Relaxed structures: Im-3m Li(111) on Fd-3m LiZn(111)

3 cells of Li(111) on 4 of LiZn(111), with [11-2] along [10-1]; the film is strained by +1.0% and +1.0% in the plane and −0.3% along its normal. The learned potential PET-MAD placed the film on the substrate, for up to three pairs of terminations. DFT then relaxed up to 6 Å on each side of the interface, with the rest of the substrate held and the rest of the film rigid, and the same atoms of each slab alone.

The interface (Li68Zn32), relaxed in r2SCAN+rVV10:
100
Lattice="8.5933 0 0 -4.2967 7.442 0 0 0 38.4" pbc="T T F"
Li 0 0.005 6.773
Li 4.297 0.005 6.773
Li -2.148 3.726 6.773
Li 2.148 3.726 6.773
Zn 2.147 1.242 7.968
Zn 6.443 1.242 7.968
Zn -0.002 4.963 7.968
Zn 4.295 4.963 7.968
Zn -0.001 2.482 8.438
Zn 4.296 2.482 8.438
Zn -2.149 6.203 8.438
Zn 2.148 6.203 8.438
Li 0.002 0.002 9.443
Li 4.298 0.002 9.443
Li -2.147 3.722 9.443
Li 2.15 3.722 9.443
Li 2.15 1.242 10.453
Li 6.447 1.242 10.453
Li 0.002 4.963 10.453
Li 4.298 4.963 10.453
Zn 0 2.482 11.161
Zn 4.297 2.482 11.161
Zn -2.148 6.203 11.161
Zn 2.148 6.203 11.161
Zn 0 0 12.065
Zn 4.297 0 12.065
Zn -2.148 3.721 12.065
Zn 2.148 3.721 12.065
Li 2.148 1.24 12.943
Li 6.445 1.24 12.943
Li 0 4.961 12.943
Li 4.297 4.961 12.943
Li 0 2.481 13.819
Li 4.297 2.481 13.819
Li -2.148 6.202 13.819
Li 2.148 6.202 13.819
Zn 0 0 14.697
Zn 4.297 0 14.697
Zn -2.148 3.721 14.697
Zn 2.148 3.721 14.697
Zn 2.1 1.267 15.591
Zn 6.4 1.268 15.608
Zn -0.046 4.983 15.551
Zn 4.248 4.987 15.607
Li -0.029 2.499 16.502
Li 4.265 2.501 16.473
Li -2.192 6.215 16.488
Li 2.1 6.222 16.481
Li 4.287 0.013 17.331
Li 2.163 3.727 17.298
Li 4.266 7.439 17.3
Li 6.43 3.716 17.359
Zn 0.027 4.946 18.112
Zn 2.146 1.223 18.211
Zn 6.458 1.227 18.278
Zn 4.319 4.952 18.283
Zn -0.064 2.527 19.117
Zn 4.247 2.477 19.055
Zn -2.135 6.205 19.085
Zn 2.096 6.207 19.084
Li 0.014 0.015 19.787
Li 2.161 3.671 19.8
Li 4.335 0.075 19.893
Li 6.256 3.734 19.97
Li -0.053 4.924 20.559
Li 2.186 1.07 20.839
Li 6.628 1.277 20.98
Li 3.917 5.155 20.992
Li -2.125 5.849 21.992
Li 0.621 2.878 22.059
Li 4.286 2.549 22.172
Li 1.197 6.396 22.348
Li 8.486 0.131 22.978
Li -1.714 3.171 23.545
Li 2.94 4.732 23.743
Li 3.03 0.485 23.754
Li 5.962 0.586 24.606
Li 1.237 2.569 24.725
Li -2.979 5.444 24.68
Li 0.045 5.352 25.241
Li 4.277 2.808 25.611
Li -0.029 0.272 25.827
Li 2.849 0.341 26.695
Li -1.448 2.821 26.695
Li 2.849 5.302 26.695
Li 5.716 0.342 27.563
Li 1.42 2.823 27.563
Li -2.877 5.304 27.563
Li -0.013 0.345 28.69
Li 4.284 2.826 28.69
Li -0.013 5.306 28.69
Li 2.849 0.345 29.724
Li -1.448 2.825 29.724
Li 2.849 5.306 29.724
Li 5.715 0.352 30.375
Li 1.418 2.832 30.375
Li -2.879 5.313 30.375
Li -0.017 0.353 31.688
Li 4.28 2.834 31.688
Li -0.017 5.314 31.688

The strained slab of Im-3m Li(111) alone (Li36), relaxed in r2SCAN+rVV10:
36
Lattice="8.5933 0 0 -4.2967 7.442 0 0 0 25.6" pbc="T T F"
Li -1.423 2.849 7.247
Li 2.863 0.342 7.252
Li 2.88 5.324 7.257
Li 5.731 0.365 8.476
Li 1.435 2.83 8.477
Li -2.857 5.308 8.495
Li 0.004 0.353 9.182
Li 4.296 2.837 9.186
Li 0.013 5.32 9.175
Li 2.869 0.351 10.257
Li -1.425 2.842 10.255
Li 2.867 5.32 10.259
Li 5.729 0.349 11.296
Li 1.436 2.83 11.297
Li -2.873 5.311 11.306
Li -0.002 0.354 12.214
Li 4.296 2.828 12.215
Li -0.005 5.309 12.209
Li 2.865 0.359 13.325
Li -1.432 2.84 13.325
Li 2.865 5.32 13.325
Li 5.732 0.361 14.193
Li 1.435 2.841 14.193
Li -2.862 5.322 14.193
Li 0.003 0.363 15.32
Li 4.299 2.844 15.32
Li 0.003 5.325 15.32
Li 2.864 0.363 16.355
Li -1.432 2.844 16.355
Li 2.864 5.324 16.355
Li 5.73 0.37 17.006
Li 1.433 2.851 17.006
Li -2.863 5.331 17.006
Li -0.001 0.371 18.319
Li 4.295 2.852 18.319
Li -0.001 5.333 18.319
